Relaxed point defects in InSbGaAs (P3m1)

Each is one defect in a periodic cell, named by the atoms that it adds and removes. Nearby atoms may have rearranged, and its site needn't be the most stable one. Unless it was free, the lattice is the bulk crystal's, which may come from another functional.

One As vacancy (As11Ga12In12Sb12, charge -3), relaxed in r2SCAN+rVV10:
47
Lattice="8.5868 0 -7.0875 -4.2934 7.4364 -7.0875 4.2934 7.4364 7.0875" pbc="T T T"
Ga 4.327 4.903 -10.495
Ga 2.284 8.668 -10.419
Ga 6.734 8.602 -9.874
As 4.258 4.915 -8.016
As 2.331 8.713 -7.955
In 6.163 6.765 -7.367
In 7.891 9.87 -7.411
In 2.134 6.199 -7.127
In 4.875 9.554 -7.059
In 0.083 9.896 -7.137
In 8.597 2.533 -7.013
Sb 6.507 6.208 -4.369
Sb 8.565 9.878 -4.415
Sb 2.152 6.198 -4.26
Sb 0.028 9.893 -4.307
Sb 6.471 13.636 -4.304
Sb 4.39 2.495 -4.231
Sb -2.113 6.259 -4.229
Sb 4.335 9.883 -4.218
Sb 8.827 2.385 -4.114
Ga 2.215 1.243 -3.371
Ga 4.366 5.021 -3.379
Ga 10.729 8.688 -3.393
Ga 0.051 12.39 -3.382
Ga 4.348 12.371 -3.355
Ga 0.008 4.95 -3.298
Ga 8.593 4.917 -3.313
Ga 6.496 8.649 -3.295
Ga 2.173 8.69 -3.302
As 2.139 1.251 -0.904
As 4.204 4.974 -0.906
As 10.701 8.72 -0.892
As -0.05 12.429 -0.913
As 4.25 12.395 -0.887
As 8.555 4.761 -0.85
As -0.217 5.047 -0.824
As 6.371 8.649 -0.837
As 1.858 8.755 -0.839
In 10.629 6.2 -0.08
In 6.435 6.118 -0.031
In 2.013 6.229 -0.033
In 4.149 9.887 -0.023
In 8.524 9.916 0.021
In 2.101 13.632 0.027
Sb 2.156 6.181 2.822
Sb 6.493 6.194 2.812
Sb 4.326 9.913 2.824

One As vacancy (As11Ga12In12Sb12, charge +1), relaxed in r2SCAN+rVV10:
47
Lattice="8.5868 0 -7.0875 -4.2934 7.4364 -7.0875 4.2934 7.4364 7.0875" pbc="T T T"
Ga 4.276 4.946 -10.489
Ga 2.156 8.671 -10.431
Ga 6.487 8.702 -10.211
As 4.302 5.017 -8.015
As 2.187 8.616 -7.972
In 8.28 9.702 -7.242
In 4.429 9.824 -7.17
In 8.596 2.447 -7.065
In 4.308 2.531 -7.075
In 2.119 6.138 -7.082
In 6.419 6.438 -7.143
In 0.02 9.889 -7.076
Sb 4.318 2.494 -4.256
Sb 2.132 6.179 -4.259
Sb 6.429 6.267 -4.275
Sb 4.335 9.897 -4.302
Sb 8.571 9.885 -4.333
Sb 6.441 13.655 -4.3
Sb 8.623 2.466 -4.184
Sb -2.135 6.22 -4.172
Sb 0.006 9.937 -4.202
Ga 2.174 1.246 -3.374
Ga 4.302 4.97 -3.381
Ga 8.611 4.998 -3.422
Ga 2.172 8.662 -3.389
Ga 10.749 8.675 -3.389
Ga 4.325 12.396 -3.399
Ga 0.016 4.951 -3.284
Ga 6.467 8.708 -3.276
Ga 0.033 12.418 -3.295
As 8.585 4.919 -0.957
As 2.158 1.202 -0.908
As 4.315 4.942 -0.908
As 2.055 8.676 -0.928
As 10.715 8.693 -0.913
As 4.266 12.379 -0.929
As -0.042 4.995 -0.823
As 6.406 8.714 -0.834
As -0.042 12.292 -0.845
In 2.171 6.194 -0.024
In 6.443 6.187 0.012
In 10.706 6.201 -0.047
In 4.208 9.925 0.028
In 2.124 13.604 0.045
Sb 2.197 6.199 2.81
Sb 6.453 6.194 2.832
Sb 4.299 9.928 2.843

One As vacancy (As11Ga12In12Sb12, charge -1), relaxed in r2SCAN+rVV10:
47
Lattice="8.5868 0 -7.0875 -4.2934 7.4364 -7.0875 4.2934 7.4364 7.0875" pbc="T T T"
Ga 4.275 4.914 -10.497
Ga 2.212 8.682 -10.377
Ga 6.549 8.351 -9.968
As 4.315 5.033 -8.017
As 2.377 8.757 -7.902
In 6.49 6.595 -7.538
In 4.279 2.552 -7.078
In 2.166 6.25 -7.086
In 7.908 9.847 -7.141
In 0.086 9.884 -7.061
In 4.812 9.966 -7.114
Sb 6.439 6.257 -4.481
Sb -2.129 6.095 -4.313
Sb 4.287 9.888 -4.256
Sb 8.547 9.855 -4.288
Sb 6.433 13.658 -4.295
Sb 4.339 2.469 -4.241
Sb 2.137 6.202 -4.242
Sb -0.096 9.816 -4.156
Sb 8.755 2.379 -4.084
Ga 2.183 1.191 -3.375
Ga 4.338 4.986 -3.423
Ga 8.58 4.978 -3.449
Ga 10.752 8.673 -3.379
Ga 4.343 12.36 -3.359
Ga 0.031 4.893 -3.32
Ga 6.427 8.641 -3.291
Ga 2.13 8.685 -3.293
Ga -0.013 12.34 -3.326
As 8.523 4.997 -0.969
As 2.195 1.196 -0.903
As 4.29 4.962 -0.923
As 10.735 8.763 -0.891
As -0.093 12.358 -0.869
As 4.309 12.404 -0.896
As -0.014 4.939 -0.847
As 6.366 8.725 -0.834
As 1.839 8.779 -0.834
In 2.135 6.258 -0.06
In 10.648 6.268 -0.065
In 6.414 6.214 0.018
In 4.139 9.919 -0.012
In 2.113 13.569 -0.043
In 0.071 2.438 0.103
Sb 6.448 6.128 2.846
Sb 2.181 6.19 2.792
Sb 4.325 9.88 2.814

One As vacancy (As11Ga12In12Sb12, charge -2, atomic moments summing to 0.6 μB), loosely relaxed in r2SCAN+rVV10:
47
Lattice="8.5868 0 -7.0875 -4.2934 7.4364 -7.0875 4.2934 7.4364 7.0875" pbc="T T T"
Ga 4.321 4.932 -10.484
Ga 2.244 8.685 -10.412
Ga 6.516 8.511 -9.892
As 4.374 5.052 -8.004
As 2.393 8.738 -7.938
In 6.506 6.72 -7.413
In 7.883 9.76 -7.161
In 4.286 2.568 -7.084
In 2.19 6.227 -7.106
In 0.103 9.876 -7.083
In 4.845 9.876 -7.15
Sb 6.453 6.22 -4.39
Sb -2.129 6.207 -4.291
Sb 2.151 6.194 -4.256
Sb 4.292 9.873 -4.266
Sb 8.54 9.872 -4.291
Sb 6.452 13.643 -4.287
Sb 8.747 2.41 -4.18
Sb 4.349 2.472 -4.241
Sb -0.084 9.827 -4.218
Ga 2.183 1.201 -3.38
Ga 4.343 4.981 -3.379
Ga 8.569 4.953 -3.387
Ga 10.737 8.668 -3.387
Ga -0.005 12.336 -3.356
Ga 4.346 12.346 -3.359
Ga 0.007 4.932 -3.346
Ga 6.43 8.635 -3.273
Ga 2.122 8.683 -3.308
As 2.187 1.189 -0.915
As 8.535 4.95 -0.912
As -0.066 4.957 -0.88
As 4.261 4.96 -0.898
As 10.722 8.729 -0.903
As -0.092 12.299 -0.892
As 4.301 12.404 -0.893
As 6.367 8.727 -0.815
As 1.837 8.754 -0.843
In 2.086 6.228 -0.052
In 10.672 6.232 -0.063
In 0.05 2.473 0.039
In 6.412 6.202 0.009
In 4.128 9.912 -0.016
In 2.089 13.558 -0.025
Sb 6.457 6.137 2.839
Sb 2.155 6.178 2.802
Sb 4.311 9.895 2.813

One As vacancy (As11Ga12In12Sb12, charge -4, atomic moments summing to 0.6 μB), relaxed in r2SCAN+rVV10:
47
Lattice="8.5868 0 -7.0875 -4.2934 7.4364 -7.0875 4.2934 7.4364 7.0875" pbc="T T T"
Ga 4.358 4.93 -10.453
Ga 2.261 8.683 -10.429
Ga 6.576 8.653 -9.807
As 4.332 4.979 -7.979
As 2.283 8.733 -7.963
In 6.279 6.846 -7.329
In 7.941 9.712 -7.347
In 4.874 9.535 -7.202
In 4.243 2.511 -7.09
In 8.549 2.55 -7.062
In 2.147 6.212 -7.144
In 0.041 9.876 -7.101
Sb 8.582 9.909 -4.363
Sb 2.171 6.208 -4.273
Sb 6.514 6.211 -4.344
Sb -0.023 9.867 -4.266
Sb 4.343 9.887 -4.294
Sb 6.476 13.633 -4.286
Sb 8.771 2.417 -4.198
Sb 4.369 2.494 -4.25
Sb -2.121 6.308 -4.235
Ga 2.202 1.243 -3.363
Ga 4.373 5.011 -3.369
Ga 10.724 8.687 -3.377
Ga 4.35 12.35 -3.353
Ga 0.039 12.372 -3.367
Ga 8.59 4.923 -3.304
Ga 0.004 4.987 -3.328
Ga 2.19 8.708 -3.32
Ga 6.49 8.665 -3.3
As 2.113 1.243 -0.9
As 4.212 4.95 -0.896
As -0.195 5.053 -0.862
As 10.686 8.678 -0.892
As -0.057 12.337 -0.899
As 4.256 12.395 -0.883
As 8.559 4.769 -0.838
As 1.937 8.731 -0.85
As 6.39 8.652 -0.836
In 10.657 6.161 -0.06
In 6.438 6.12 -0.029
In 2.033 6.212 -0.041
In 4.182 9.882 -0.019
In 2.07 13.609 0.019
Sb 2.155 6.181 2.819
Sb 6.487 6.186 2.821
Sb 4.315 9.928 2.83

One Sb vacancy (As12Ga12In12Sb11, charge +3), relaxed in r2SCAN+rVV10:
47
Lattice="8.5868 0 -7.0875 -4.2934 7.4364 -7.0875 4.2934 7.4364 7.0875" pbc="T T T"
Ga 4.319 4.938 -10.383
Ga 1.79 8.475 -10.311
As 4.243 4.941 -7.953
As 6.423 8.665 -7.977
As 2.094 8.632 -7.945
In 2.092 6.14 -7.055
In 6.369 6.174 -7.102
In 4.252 9.906 -7.149
In 8.575 9.89 -7.065
In 6.432 13.6 -7.09
Sb 4.295 2.556 -4.292
Sb -2.145 6.134 -4.282
Sb 6.388 6.251 -4.295
Sb 4.313 9.95 -4.317
Sb 8.602 9.924 -4.257
Sb 0.063 10.007 -4.28
Sb 6.501 13.604 -4.286
Sb 2.159 6.22 -4.248
Ga 2.196 8.701 -3.366
Ga 6.452 8.735 -3.356
Ga 10.744 8.679 -3.373
Ga 4.312 12.409 -3.355
Ga 2.188 1.233 -3.342
Ga 0.051 4.97 -3.333
Ga 4.294 5.002 -3.312
Ga 0.067 12.428 -3.268
Ga 8.605 5.456 -3.224
Ga -1.708 8.45 -3.23
As 2.189 1.186 -0.871
As -0.023 5.005 -0.858
As 4.274 4.958 -0.884
As 8.543 4.979 -0.877
As 10.631 8.627 -0.897
As 2.12 8.68 -0.911
As 6.389 8.67 -0.907
As 4.272 12.361 -0.907
As -0.02 12.367 -0.848
In -0.038 2.445 -0.536
In 4.273 2.509 0.004
In 2.151 6.214 -0.025
In 6.38 6.215 0.017
In 4.252 9.895 -0.001
In 8.51 9.905 -0.017
In 2.135 13.572 -0.009
Sb 2.254 6.193 2.79
Sb 6.466 6.208 2.829
Sb 4.321 9.926 2.833

One Sb vacancy (As12Ga12In12Sb11, charge -3), relaxed in r2SCAN+rVV10:
47
Lattice="8.5868 0 -7.0875 -4.2934 7.4364 -7.0875 4.2934 7.4364 7.0875" pbc="T T T"
Sb 2.19 6.618 -11.231
Ga 4.163 5.003 -10.477
Ga 6.196 8.657 -10.41
As 2.085 8.628 -8.274
As 4.205 4.916 -7.983
As 6.34 8.622 -7.93
In 6.373 6.126 -7.067
In 2.11 6.292 -7.064
In 0.038 9.78 -7.071
In 4.102 9.807 -7.065
In 8.49 9.875 -7.064
In 4.214 2.459 -6.969
In 8.434 2.358 -6.921
In 6.359 13.571 -6.935
Ga 8.683 2.54 -4.303
Sb -2.193 6.169 -4.256
Sb 4.628 2.337 -4.172
Sb 2.115 6.209 -4.222
Sb 6.383 6.184 -4.224
Sb -0.131 9.881 -4.222
Sb 8.552 9.921 -4.238
Sb 4.247 9.993 -4.219
Ga 2.291 1.29 -3.373
Ga 4.247 4.841 -3.39
Ga -0.043 4.943 -3.356
Ga 10.72 8.626 -3.365
Ga 6.39 8.669 -3.351
Ga -0.048 12.378 -3.352
Ga 4.414 12.523 -3.383
Ga 8.448 4.768 -3.315
Ga 2.082 8.715 -3.307
As 2.075 1.252 -0.897
As -0.084 4.848 -0.89
As 4.22 4.868 -0.887
As 6.378 8.635 -0.88
As 10.618 8.595 -0.917
As -0.076 12.366 -0.878
As 4.274 12.388 -0.893
As 8.523 4.894 -0.84
As 2.069 8.62 -0.839
In 2.062 6.096 0.015
In 6.358 6.133 0.015
In 4.235 9.897 0.008
In 2.1 13.627 -0.023
Sb 4.333 9.875 2.838
Sb 2.035 6.114 2.851
Sb 6.429 6.207 2.855

One Sb vacancy (As12Ga12In12Sb11, charge +1), relaxed in r2SCAN+rVV10:
47
Lattice="8.5868 0 -7.0875 -4.2934 7.4364 -7.0875 4.2934 7.4364 7.0875" pbc="T T T"
Ga 1.955 8.55 -10.477
Ga 4.322 4.931 -10.43
As 2.138 8.646 -8.054
As 6.415 8.692 -8.098
As 4.285 4.927 -7.98
In 6.479 6.175 -7.22
In 4.275 9.895 -7.152
In -2.111 6.22 -7.129
In 2.131 6.152 -7.11
In 8.56 9.92 -7.116
In 8.581 2.345 -6.192
Sb 6.383 6.261 -4.376
Sb 0.033 9.998 -4.365
Sb 4.248 2.513 -4.285
Sb -2.098 6.11 -4.282
Sb 2.122 6.197 -4.267
Sb 8.618 9.896 -4.27
Sb 4.278 9.96 -4.32
Sb 6.497 13.59 -4.35
Ga 4.297 4.997 -3.359
Ga -1.95 8.569 -3.441
Ga 2.134 8.685 -3.395
Ga 6.436 8.733 -3.386
Ga 4.302 12.436 -3.383
Ga 8.588 5.402 -3.297
Ga 10.792 8.709 -3.278
Ga 0.047 12.404 -3.308
Ga 2.108 1.239 -3.247
Ga 0.064 4.892 -3.22
As 4.258 4.969 -0.913
As 8.546 4.973 -0.925
As 2.1 8.665 -0.939
As 6.413 8.682 -0.932
As -0.002 12.407 -0.871
As 4.289 12.366 -0.937
As 2.008 1.295 -0.788
As 10.858 8.765 -0.796
As -0.013 4.726 -0.748
In 4.252 2.454 -0.115
In 2.053 6.173 -0.07
In 10.706 6.253 -0.091
In 6.377 6.215 -0.018
In 4.252 9.888 -0.03
In 8.594 9.853 -0.04
Sb 2.25 6.239 2.783
Sb 6.445 6.23 2.816
Sb 4.32 9.917 2.796

One Sb vacancy (As12Ga12In12Sb11, charge -1), relaxed in r2SCAN+rVV10:
47
Lattice="8.5868 0 -7.0875 -4.2934 7.4364 -7.0875 4.2934 7.4364 7.0875" pbc="T T T"
Ga 6.23 8.783 -10.896
Ga 4.221 5.007 -10.508
As 6.344 8.722 -8.269
As 4.267 4.937 -8.025
As 2.235 8.726 -8.028
In 6.418 6.242 -7.207
In 8.483 9.9 -7.166
In 4.348 2.455 -7.092
In 2.145 6.219 -7.124
In 4.339 9.926 -6.992
In 8.786 2.233 -6.421
Sb 4.358 2.552 -4.261
Sb 2.06 6.234 -4.267
Sb 6.466 6.206 -4.343
Sb 8.583 9.921 -4.287
Sb -0.004 9.982 -4.327
Sb -2.129 6.158 -4.246
Sb 4.33 9.992 -4.188
Sb 6.514 14.009 -4.226
Ga 6.83 1.886 -3.376
Ga 8.251 4.35 -3.358
Ga 4.264 5.068 -3.445
Ga 4.377 12.536 -3.368
Ga 2.215 1.229 -3.337
Ga 10.713 8.546 -3.321
Ga 2.118 8.712 -3.338
Ga 6.476 8.65 -3.331
Ga -0.061 12.426 -3.334
Ga 0.005 4.852 -3.228
As 4.246 5.001 -0.955
As 2.185 1.221 -0.878
As 8.56 4.934 -0.901
As 2.095 8.65 -0.872
As 6.472 8.643 -0.871
As -0.03 12.418 -0.867
As 4.314 12.365 -0.914
As 10.869 8.729 -0.817
As -0.039 4.75 -0.734
In 4.352 2.503 -0.082
In 2.061 6.148 0.042
In 6.413 6.144 -0.003
In 10.681 6.238 0.033
In 4.296 9.873 -0.022
In 2.183 13.596 0.004
Sb 6.423 6.199 2.828
Sb 4.315 9.828 2.818
Sb 1.932 5.973 2.892

One Sb vacancy (As12Ga12In12Sb11, charge +2, atomic moments summing to 0.4 μB), relaxed in r2SCAN+rVV10:
47
Lattice="8.5868 0 -7.0875 -4.2934 7.4364 -7.0875 4.2934 7.4364 7.0875" pbc="T T T"
Ga 4.316 4.93 -10.404
Ga 1.836 8.497 -10.386
As 4.265 4.929 -7.965
As 2.113 8.635 -8
As 6.423 8.681 -8.021
In 6.424 6.177 -7.159
In 4.257 9.908 -7.157
In 2.113 6.144 -7.084
In 8.575 9.903 -7.084
In 8.542 2.444 -6.837
Sb 4.259 2.539 -4.297
Sb -2.125 6.118 -4.284
Sb 2.143 6.209 -4.261
Sb 6.384 6.251 -4.335
Sb 8.621 9.902 -4.26
Sb 0.06 10.006 -4.327
Sb 4.303 9.953 -4.324
Sb 6.499 13.595 -4.323
Ga 2.174 8.694 -3.384
Ga 6.45 8.729 -3.376
Ga 4.309 12.421 -3.37
Ga 2.142 1.244 -3.294
Ga 0.058 4.924 -3.3
Ga 4.295 5.001 -3.333
Ga 8.598 5.436 -3.263
Ga -1.76 8.482 -3.298
Ga 10.782 8.69 -3.328
Ga 0.063 12.417 -3.283
As 4.262 4.957 -0.896
As 8.538 4.977 -0.905
As 2.117 8.679 -0.929
As 6.39 8.671 -0.926
As 10.73 8.691 -0.861
As -0.01 12.387 -0.855
As 4.279 12.365 -0.924
As 2.088 1.242 -0.837
As -0.014 4.891 -0.837
In 4.257 2.47 -0.059
In 2.105 6.203 -0.051
In 10.71 6.205 -0.053
In 6.372 6.214 0.002
In 4.252 9.897 -0.01
In 8.539 9.868 -0.036
In 2.16 13.621 -0.027
Sb 2.256 6.21 2.783
Sb 6.457 6.224 2.826
Sb 4.321 9.918 2.814

One Sb vacancy (As12Ga12In12Sb11, charge -2, atomic moments summing to 0.6 μB), loosely relaxed in r2SCAN+rVV10:
47
Lattice="8.5868 0 -7.0875 -4.2934 7.4364 -7.0875 4.2934 7.4364 7.0875" pbc="T T T"
Sb 2.188 6.613 -11.221
Ga 4.174 4.989 -10.476
Ga 6.235 8.645 -10.437
As 2.072 8.666 -8.284
As 4.194 4.915 -7.969
As 6.326 8.637 -7.95
In 6.361 6.145 -7.071
In 2.083 6.292 -7.097
In 0.018 9.803 -7.07
In 4.11 9.839 -7.073
In 8.485 9.882 -7.072
In 8.421 2.359 -6.935
In 6.365 13.562 -6.929
Ga 8.687 2.54 -4.291
Sb -2.183 6.155 -4.25
Sb 2.124 6.207 -4.239
Sb 6.401 6.19 -4.225
Sb -0.105 9.882 -4.222
Sb 8.56 9.909 -4.243
Sb 4.254 9.984 -4.222
Sb 4.598 2.322 -4.148
Ga 2.271 1.26 -3.355
Ga -0.025 4.936 -3.352
Ga 4.273 4.85 -3.382
Ga 10.731 8.62 -3.371
Ga 4.411 12.515 -3.389
Ga 8.464 4.777 -3.315
Ga 2.1 8.704 -3.305
Ga 6.404 8.67 -3.345
Ga -0.041 12.378 -3.346
As 2.058 1.244 -0.876
As -0.094 4.853 -0.877
As 4.206 4.886 -0.885
As 6.37 8.639 -0.868
As 10.614 8.579 -0.917
As -0.079 12.367 -0.873
As 4.258 12.38 -0.9
As 8.515 4.913 -0.838
As 2.06 8.622 -0.839
In 2.051 6.107 0.02
In 6.347 6.141 0.017
In 4.226 9.897 0.009
In 2.098 13.619 -0.014
In 8.522 9.879 0.1
Sb 4.338 9.874 2.838
Sb 2.049 6.107 2.853
Sb 6.429 6.194 2.852

One Ga vacancy (As12Ga11In12Sb12, charge -3), loosely relaxed in r2SCAN+rVV10:
47
Lattice="8.5868 0 -7.0875 -4.2934 7.4364 -7.0875 4.2934 7.4364 7.0875" pbc="T T T"
Ga 4.448 5.047 -10.482
Ga 2.284 8.761 -10.479
As 6.385 8.616 -8.252
As 4.292 4.95 -7.99
As 2.13 8.677 -7.993
In 2.124 6.181 -7.1
In 6.409 6.287 -7.062
In 4.363 9.799 -7.076
In 8.424 9.823 -7.113
In 6.41 13.577 -7.096
In 8.548 2.479 -6.981
In -0.02 9.877 -6.986
In -2.202 6.155 -6.95
Sb 4.342 2.508 -4.253
Sb 2.144 6.23 -4.256
Sb 8.628 9.961 -4.264
Sb 6.484 13.663 -4.251
Sb 8.873 2.354 -4.176
Sb 6.477 6.226 -4.229
Sb -0.238 9.775 -4.182
Sb 4.308 9.926 -4.243
Sb -2.11 6.574 -4.144
Ga 8.611 4.859 -3.4
Ga -0.083 5.044 -3.394
Ga 4.307 4.998 -3.358
Ga 10.764 8.676 -3.367
Ga 2.081 8.764 -3.408
Ga 0.048 12.293 -3.413
Ga 4.328 12.421 -3.367
Ga 2.182 1.274 -3.336
Ga 6.484 8.716 -3.329
As 2.111 1.209 -0.888
As -0.067 4.935 -0.905
As 4.25 4.922 -0.89
As 8.558 4.884 -0.907
As 10.716 8.647 -0.895
As 2.087 8.67 -0.91
As 6.412 8.655 -0.864
As -0.013 12.347 -0.912
As 4.246 12.389 -0.891
In 6.42 6.143 -0.004
In 2.087 6.177 -0.013
In 4.236 9.896 0
In 8.572 9.907 0.005
Sb 2.171 6.188 2.829
Sb 6.451 6.22 2.825
Sb 4.315 9.959 2.833

One Ga vacancy (As12Ga11In12Sb12, charge -2, atomic moments summing to 0.5 μB), loosely relaxed in r2SCAN+rVV10:
47
Lattice="8.5868 0 -7.0875 -4.2934 7.4364 -7.0875 4.2934 7.4364 7.0875" pbc="T T T"
Ga 4.437 5.07 -10.47
Ga 2.305 8.743 -10.462
As 6.403 8.633 -8.278
As 4.312 4.967 -7.989
As 2.155 8.689 -7.982
In 4.293 2.483 -7.086
In 2.142 6.189 -7.108
In 6.433 6.308 -7.061
In 4.393 9.823 -7.074
In 8.432 9.83 -7.092
In 6.416 13.595 -7.102
In 8.561 2.49 -6.98
In -2.178 6.171 -6.958
In -0.041 9.865 -7.047
Sb 4.364 2.478 -4.257
Sb 2.142 6.195 -4.265
Sb 6.479 13.664 -4.258
Sb 8.942 2.349 -4.177
Sb 6.469 6.225 -4.227
Sb -2.088 6.612 -4.154
Sb -0.264 9.774 -4.225
Sb 4.262 9.921 -4.239
Sb 8.611 9.983 -4.248
Ga 2.167 1.242 -3.363
Ga 8.595 4.852 -3.399
Ga -0.096 5.029 -3.392
Ga 4.302 4.972 -3.357
Ga 2.04 8.697 -3.375
Ga 10.748 8.676 -3.358
Ga -0.016 12.298 -3.369
Ga 4.312 12.409 -3.351
Ga 6.454 8.716 -3.314
As 2.095 1.203 -0.918
As -0.06 4.941 -0.907
As 4.259 4.927 -0.888
As 8.569 4.896 -0.908
As 2.086 8.671 -0.895
As 6.419 8.663 -0.855
As 10.729 8.66 -0.89
As -0.006 12.351 -0.887
As 4.259 12.394 -0.889
In 6.431 6.147 -0.009
In 2.094 6.175 -0.014
In 4.244 9.904 0.002
Sb 2.145 6.193 2.828
Sb 6.431 6.174 2.819
Sb 4.3 9.952 2.828

One In vacancy (As12Ga12In11Sb12, charge -3), relaxed in r2SCAN+rVV10:
47
Lattice="8.5868 0 -7.0875 -4.2934 7.4364 -7.0875 4.2934 7.4364 7.0875" pbc="T T T"
Ga 2.29 8.767 -10.458
Ga 4.337 4.996 -10.447
Ga 6.353 8.765 -10.437
As 4.3 4.917 -7.972
As 6.41 8.637 -7.96
As 2.091 8.659 -7.977
In 6.548 6.099 -7.145
In 2.142 6.164 -7.097
In -2.166 6.333 -7.127
In 4.251 9.889 -7.087
In 8.552 9.92 -7.097
Sb 8.62 2.498 -4.564
Sb 4.327 2.47 -4.268
Sb 2.158 6.202 -4.251
Sb 6.505 6.182 -4.276
Sb -2.101 6.251 -4.263
Sb -0.014 9.925 -4.273
Sb 8.642 9.929 -4.254
Sb 6.474 13.688 -4.28
Sb 4.316 9.93 -4.245
Ga 8.636 4.838 -3.35
Ga 4.342 4.964 -3.356
Ga 2.147 8.696 -3.351
Ga 6.49 8.669 -3.363
Ga 0.016 12.415 -3.355
Ga 4.337 12.436 -3.361
Ga 2.192 1.282 -3.22
Ga 0.012 4.991 -3.232
Ga 10.774 8.674 -3.232
As 4.249 4.926 -0.88
As 8.581 4.949 -0.875
As 2.107 8.626 -0.883
As 6.431 8.667 -0.894
As -0.021 12.418 -0.879
As 4.252 12.386 -0.892
As 1.816 1.392 -0.794
As -0.03 4.595 -0.813
As 11.008 8.83 -0.796
In 4.128 2.376 -0.055
In 10.698 6.333 -0.062
In 8.691 9.803 -0.051
In 1.982 6.084 -0.04
In 6.405 6.168 -0.001
In 4.258 9.89 0.025
Sb 2.14 6.216 2.821
Sb 6.458 6.249 2.843
Sb 4.319 9.938 2.85

One interstitial As atom (As13Ga12In12Sb12, charge +1), loosely relaxed in r2SCAN+rVV10:
49
Lattice="8.5868 0 -7.0875 -4.2934 7.4364 -7.0875 4.2934 7.4364 7.0875" pbc="T T T"
As 4.436 6.813 -10.362
Ga 4.282 4.527 -9.871
As 6.396 8.593 -8.085
As 2.135 8.615 -7.962
As 4.19 4.674 -7.506
In 8.518 9.855 -7.151
In 6.357 6.142 -7.058
In -0.009 9.87 -7.095
In 4.294 9.868 -7.116
In 8.509 2.47 -7.048
In 2.06 6.157 -7.019
Sb -1.849 6.492 -4.476
Sb 6.368 13.828 -4.404
Sb 4.356 9.92 -4.281
Sb 8.617 9.886 -4.292
Sb 0.203 10.148 -4.292
Sb 8.595 2.592 -4.247
Sb 2.09 6.273 -4.206
Sb 6.458 6.286 -4.239
Sb 4.249 2.599 -4.11
Ga -1.96 8.965 -3.459
Ga 10.761 8.694 -3.357
Ga 0.114 12.574 -3.366
Ga 2.155 1.345 -3.259
Ga 6.41 1.393 -3.315
Ga -0.018 4.973 -3.281
Ga 8.599 5.045 -3.338
Ga 4.286 5.095 -3.348
Ga 2.206 8.745 -3.318
Ga 6.483 8.727 -3.299
Ga 4.361 12.376 -3.343
As 4.233 4.917 -0.895
As 8.527 4.928 -0.885
As 6.367 8.609 -0.857
As 2.125 8.657 -0.869
As 10.685 8.668 -0.902
As -0.04 12.341 -0.931
As 4.268 12.343 -0.906
As 2.084 1.247 -0.832
As -0.07 4.947 -0.85
In 10.704 6.175 -0.125
In 2.096 13.598 -0.144
In 6.359 6.132 0.022
In 2.102 6.169 0.008
In 4.255 9.888 0.048
In 8.512 9.6 0.243
Sb 2.178 6.229 2.829
Sb 6.559 6.34 2.84
Sb 4.302 9.963 2.86

One interstitial As atom (As13Ga12In12Sb12, charge +3), loosely relaxed in r2SCAN+rVV10:
49
Lattice="8.5868 0 -7.0875 -4.2934 7.4364 -7.0875 4.2934 7.4364 7.0875" pbc="T T T"
Ga 6.272 8.861 -10.487
Ga 4.281 4.994 -10.356
Ga 2.165 8.733 -10.403
As 2.158 8.674 -7.95
As 6.44 8.655 -8.014
As 4.196 4.922 -7.923
In 8.521 2.499 -7.126
In -2.177 6.238 -7.086
In 2.068 6.201 -7.077
In 6.317 6.175 -7.059
In -0.028 9.839 -7.101
In 4.279 9.977 -7.138
In 8.546 9.954 -7.025
Sb 8.474 2.659 -4.311
Sb 6.392 6.264 -4.253
Sb 4.557 10.086 -4.333
Sb 4.302 2.505 -4.242
Sb -2.124 6.261 -4.222
Sb 2.205 6.258 -4.219
Sb 0.082 9.942 -4.224
Sb 8.675 9.958 -4.226
Sb 6.497 13.733 -4.249
Ga 0.027 4.771 -3.387
Ga 2.479 8.848 -3.441
Ga 2.207 1.207 -3.339
Ga 8.574 5.089 -3.343
Ga 6.555 8.702 -3.321
Ga 10.771 8.694 -3.307
Ga 4.363 12.518 -3.327
Ga 4.345 4.938 -3.242
Ga 0.028 12.446 -3.231
As 0.05 7.503 -2.664
As 2.031 8.613 -0.976
As 2.085 1.26 -0.888
As -0.054 5.047 -0.907
As 8.556 5.012 -0.902
As 6.381 8.647 -0.891
As 10.675 8.701 -0.873
As 4.231 12.404 -0.886
As 4.284 4.905 -0.809
As -0.041 12.421 -0.799
In 4.253 9.923 -0.056
In 6.405 6.185 0.032
In 10.681 6.233 0.027
In 8.51 9.882 0.031
In 2.163 6.155 0.055
Sb 6.46 6.171 2.843
Sb 4.334 9.785 2.763
Sb 2.184 6.223 2.858

One interstitial As atom (As13Ga12In12Sb12, charge -1), loosely relaxed in r2SCAN+rVV10:
49
Lattice="8.5868 0 -7.0875 -4.2934 7.4364 -7.0875 4.2934 7.4364 7.0875" pbc="T T T"
Ga 4.331 5.041 -10.355
Ga 2.264 8.711 -10.362
As 7.611 8.224 -8.585
As 5.218 7.915 -8.295
As 4.034 4.671 -7.939
As 2.024 8.683 -7.933
In 2.047 6.193 -7.062
In 8.552 2.515 -7.02
In 4.238 9.88 -6.975
In 6.104 5.936 -6.892
Sb 0.347 10.156 -4.519
Sb -2.146 6.298 -4.282
Sb 4.387 2.542 -4.194
Sb 8.722 2.509 -4.196
Sb 2.127 6.273 -4.228
Sb 4.411 9.972 -4.19
Sb 8.672 10 -4.243
Sb 6.482 13.695 -4.23
Sb 6.471 6.246 -4.149
Ga -1.752 8.898 -3.659
Ga 0.038 12.508 -3.388
Ga 2.21 1.339 -3.317
Ga 8.629 4.978 -3.294
Ga -0.034 5.057 -3.292
Ga 4.283 5.051 -3.333
Ga 6.56 8.748 -3.309
Ga 10.804 8.735 -3.328
Ga 2.254 8.751 -3.317
Ga 4.328 12.463 -3.342
As 2.024 1.182 -0.877
As 4.112 4.985 -0.895
As 6.429 8.527 -0.866
As 10.732 8.668 -0.86
As 2.245 8.777 -0.858
As -0.071 12.43 -0.939
As 4.234 12.374 -0.893
As 8.534 4.914 -0.833
As -0.174 4.978 -0.827
In 4.154 2.484 -0.17
In 6.32 6.06 0.031
In 10.677 6.195 0.024
In 1.97 6.287 -0.004
In 4.399 9.911 0.043
In 0.039 10.01 0.02
In 2.083 13.562 0.012
In 8.526 9.704 0.091
Sb 2.142 6.267 2.835
Sb 6.485 6.31 2.842
Sb 4.356 10.006 2.867
